Relaxed structures from a DFT study of these cases:
- Pd (Fm-3m)
- pseudomorphic Pd on bare ZrN(100)

They can include metastable forms and reference structures, such as a clean host or a free molecule. Learned potentials proposed many of the starting structures, and made any amorphous part.

Whole layers (N8PdZr8), relaxed in r2SCAN+rVV10 with the first 4 atoms held:
17
Lattice="2.693 -1.7953 0 1.7953 2.693 0 0 0 38.1" pbc="T T F"
Zr 0 0 2
N 2.244 0.449 2
N 0 0 4.289
Zr 2.244 0.449 4.289
Zr 0 0 6.593
N 2.244 0.449 6.577
N 0 0 8.873
Zr 2.244 0.449 8.866
Zr 0 0 11.16
N 2.244 0.449 11.168
N 0 0 13.421
Zr 2.244 0.449 13.461
Zr 0 0 15.697
N 2.244 0.449 15.845
N 0 0 17.911
Zr 2.244 0.449 18.122
Pd 0 0 20.029

Whole layers (N8PdZr8), relaxed in r2SCAN+rVV10 with the first 4 atoms held:
17
Lattice="2.693 -1.7953 0 1.7953 2.693 0 0 0 38.1" pbc="T T F"
Zr 0 0 2
N 2.244 0.449 2
N 0 0 4.289
Zr 2.244 0.449 4.289
Zr 0 0 6.592
N 2.244 0.449 6.579
N 0 0 8.874
Zr 2.244 0.449 8.868
Zr 0 0 11.168
N 2.244 0.449 11.162
N 0 0 13.442
Zr 2.244 0.449 13.457
Zr 0 0 15.748
N 2.244 0.449 15.816
N 0 0 17.942
Zr 2.244 0.449 18.242
Pd 2.244 0.449 20.672

Whole layers (N8PdZr8), relaxed in r2SCAN+rVV10 with the first 4 atoms held:
17
Lattice="2.693 -1.7953 0 1.7953 2.693 0 0 0 38.1" pbc="T T F"
Zr 0 0 2
N 2.244 0.449 2
N 0 0 4.289
Zr 2.244 0.449 4.289
Zr 0 0 6.591
N 2.244 0.449 6.58
N 0 0 8.874
Zr 2.244 0.449 8.869
Zr 0 0 11.171
N 2.244 0.449 11.16
N 0 0 13.446
Zr 2.244 0.449 13.453
Zr 0 0 15.752
N 2.244 0.449 15.828
N 0 0 17.915
Zr 2.244 0.449 18.258
Pd 1.347 -0.898 20.438

Whole layers (N8PdZr8), relaxed in PBEsol with the first 4 atoms held:
17
Lattice="2.693 -1.7953 0 1.7953 2.693 0 0 0 38.1" pbc="T T F"
Zr 0 0 2
N 2.244 0.449 2
N 0 0 4.289
Zr 2.244 0.449 4.289
Zr 0 0 6.57
N 2.244 0.449 6.557
N 0 0 8.832
Zr 2.244 0.449 8.831
Zr 0 0 11.103
N 2.244 0.449 11.111
N 0 0 13.357
Zr 2.244 0.449 13.379
Zr 0 0 15.609
N 2.244 0.449 15.738
N 0 0 17.81
Zr 2.244 0.449 17.981
Pd 0 0 19.874

Whole layers (N8PdZr8), relaxed in rev-vdW-DF2 with the first 4 atoms held:
17
Lattice="2.693 -1.7953 0 1.7953 2.693 0 0 0 38.1" pbc="T T F"
Zr 0 0 2
N 2.244 0.449 2
N 0 0 4.289
Zr 2.244 0.449 4.289
Zr 0 0 6.593
N 2.244 0.449 6.58
N 0 0 8.873
Zr 2.244 0.449 8.871
Zr 0 0 11.163
N 2.244 0.449 11.171
N 0 0 13.433
Zr 2.244 0.449 13.461
Zr 0 0 15.706
N 2.244 0.449 15.843
N 0 0 17.924
Zr 2.244 0.449 18.122
Pd 0 0 20.046

Whole layers (N8PdZr8), relaxed in RPBE with the first 4 atoms held:
17
Lattice="2.693 -1.7953 0 1.7953 2.693 0 0 0 38.1" pbc="T T F"
Zr 0 0 2
N 2.244 0.449 2
N 0 0 4.289
Zr 2.244 0.449 4.289
Zr 0 0 6.628
N 2.244 0.449 6.613
N 0 0 8.934
Zr 2.244 0.449 8.931
Zr 0 0 11.251
N 2.244 0.449 11.262
N 0 0 13.547
Zr 2.244 0.449 13.582
Zr 0 0 15.855
N 2.244 0.449 15.995
N 0 0 18.102
Zr 2.244 0.449 18.319
Pd 0 0 20.291

Whole layers (N8Pd2Zr8), relaxed in r2SCAN+rVV10 with the first 4 atoms held:
18
Lattice="2.693 -1.7953 0 1.7953 2.693 0 0 0 38.1" pbc="T T F"
Zr 0 0 2
N 2.244 0.449 2
N 0 0 4.289
Zr 2.244 0.449 4.289
Zr 0 0 6.589
N 2.244 0.449 6.582
N 0 0 8.877
Zr 2.244 0.449 8.869
Zr 0 0 11.177
N 2.244 0.449 11.155
Zr 2.244 0.449 13.442
N 0 0 13.454
Zr 0 0 15.728
N 2.244 0.449 15.826
N 0 0 17.889
Zr 2.244 0.449 18.207
Pd 0 0 19.991
Pd 2.244 0.449 21.487

Whole layers (N8Pd2Zr8), relaxed in r2SCAN+rVV10 with the first 4 atoms held:
18
Lattice="2.693 -1.7953 0 1.7953 2.693 0 0 0 38.1" pbc="T T F"
Zr 0 0 2
N 2.244 0.449 2
N 0 0 4.289
Zr 2.244 0.449 4.289
Zr 0 0 6.593
N 2.244 0.449 6.578
N 0 0.001 8.872
Zr 2.245 0.449 8.868
Zr 0.001 0.001 11.161
N 2.245 0.45 11.168
N 0.001 0.001 13.428
Zr 2.245 0.45 13.463
Zr 0.001 0.002 15.734
N 2.245 0.45 15.835
N 0.001 0.001 17.914
Zr 2.246 0.451 18.178
Pd 1.353 -0.888 20.368
Pd 0.904 1.356 21.648

Whole layers (N8Pd2Zr8), relaxed in PBEsol with the first 4 atoms held:
18
Lattice="2.693 -1.7953 0 1.7953 2.693 0 0 0 38.1" pbc="T T F"
Zr 0 0 2
N 2.244 0.449 2
N 0 0 4.289
Zr 2.244 0.449 4.289
Zr 0 0 6.567
N 2.244 0.449 6.558
N 0 0 8.833
Zr 2.244 0.449 8.83
Zr 0 0 11.11
N 2.244 0.449 11.099
N 0 0 13.371
Zr 2.244 0.449 13.366
Zr 0 0 15.626
N 2.244 0.449 15.726
N 0 0 17.782
Zr 2.244 0.449 18.049
Pd 0 0 19.839
Pd 2.244 0.449 21.307

Whole layers (N8Pd2Zr8), relaxed in rev-vdW-DF2 with the first 4 atoms held:
18
Lattice="2.693 -1.7953 0 1.7953 2.693 0 0 0 38.1" pbc="T T F"
Zr 0 0 2
N 2.244 0.449 2
N 0 0 4.289
Zr 2.244 0.449 4.289
Zr 0 0 6.591
N 2.244 0.449 6.581
N 0 0 8.877
Zr 2.244 0.449 8.871
Zr 0 0 11.174
N 2.244 0.449 11.161
Zr 2.244 0.449 13.449
N 0 0 13.452
Zr 0 0 15.726
N 2.244 0.449 15.831
N 0 0 17.901
Zr 2.244 0.449 18.185
Pd 0 0 19.998
Pd 2.244 0.449 21.532

Whole layers (N8Pd2Zr8), relaxed in RPBE with the first 4 atoms held:
18
Lattice="2.693 -1.7953 0 1.7953 2.693 0 0 0 38.1" pbc="T T F"
Zr 0 0 2
N 2.244 0.449 2
N 0 0 4.289
Zr 2.244 0.449 4.289
Zr 0 0 6.627
N 2.244 0.449 6.614
N 0 0 8.939
Zr 2.244 0.449 8.932
Zr 0 0 11.264
N 2.244 0.449 11.252
N 0 0 13.567
Zr 2.244 0.449 13.569
Zr 0 0 15.872
N 2.244 0.449 15.981
N 0 0 18.079
Zr 2.244 0.449 18.366
Pd 0 0 20.224
Pd 2.244 0.449 21.848

Whole layers (N8Pd3Zr8, net moment 0.5 μB), relaxed in r2SCAN+rVV10 with the first 4 atoms held:
19
Lattice="2.693 -1.7953 0 1.7953 2.693 0 0 0 38.1" pbc="T T F"
Zr 0 0 2
N 2.244 0.449 2
N 0 0 4.289
Zr 2.244 0.449 4.289
Zr 0.002 -0.001 6.594
N 2.246 0.448 6.578
N 0.003 -0.002 8.875
Zr 2.247 0.447 8.867
Zr 0.005 -0.003 11.165
N 2.249 0.446 11.163
N 0.007 -0.004 13.43
Zr 2.251 0.445 13.455
Zr 0.008 -0.005 15.703
N 2.252 0.443 15.837
N 0.009 -0.006 17.894
Zr 2.253 0.443 18.139
Pd 0.014 -0.009 19.985
Pd 2.258 0.44 21.496
Pd 0.014 -0.009 22.782

Whole layers (N8Pd3Zr8), relaxed in PBEsol with the first 4 atoms held:
19
Lattice="2.693 -1.7953 0 1.7953 2.693 0 0 0 38.1" pbc="T T F"
Zr 0 0 2
N 2.244 0.449 2
N 0 0 4.289
Zr 2.244 0.449 4.289
Zr 0 0 6.57
N 2.244 0.449 6.557
N 0 0 8.832
Zr 2.244 0.449 8.831
Zr 0 0 11.106
N 2.244 0.449 11.106
Zr 2.244 0.448 13.374
N 1.795 2.692 13.362
Zr 0 0 15.614
N 2.244 0.449 15.732
N 0 0 17.794
Zr 2.244 0.449 18.001
Pd 0 0 19.848
Pd 2.244 0.449 21.332
Pd 0 0 22.601

Whole layers (N8Pd3Zr8), relaxed in rev-vdW-DF2 with the first 4 atoms held:
19
Lattice="2.693 -1.7953 0 1.7953 2.693 0 0 0 38.1" pbc="T T F"
Zr 0 0 2
N 2.244 0.449 2
N 0 0 4.289
Zr 2.244 0.449 4.289
N 2.243 0.448 6.579
Zr 4.487 0.897 6.593
Zr 2.242 0.447 8.87
N 4.486 0.896 8.874
N 2.241 0.446 11.165
Zr 4.485 0.895 11.166
N 4.484 0.894 13.437
Zr 2.24 0.445 13.454
Zr 4.483 0.893 15.708
N 2.239 0.445 15.834
N 4.483 0.893 17.904
Zr 2.239 0.444 18.135
Pd 4.483 0.893 19.996
Pd 2.238 0.444 21.519
Pd 4.482 0.892 22.852

Whole layers (N8Pd3Zr8), relaxed in RPBE with the first 4 atoms held:
19
Lattice="2.693 -1.7953 0 1.7953 2.693 0 0 0 38.1" pbc="T T F"
Zr 0 0 2
N 2.244 0.449 2
N 0 0 4.289
Zr 2.244 0.449 4.289
Zr 0 0 6.628
N 2.244 0.449 6.613
N 0 0 8.937
Zr 2.244 0.449 8.93
N 2.244 0.448 11.257
Zr 1.795 2.693 11.256
Zr 2.244 0.448 13.575
N 1.795 2.693 13.553
Zr 1.795 2.693 15.855
N 2.244 0.448 15.986
N 0 0 18.083
Zr 2.244 0.449 18.319
Pd 0 0 20.219
Pd 2.244 0.449 21.82
Pd 0 0 23.235
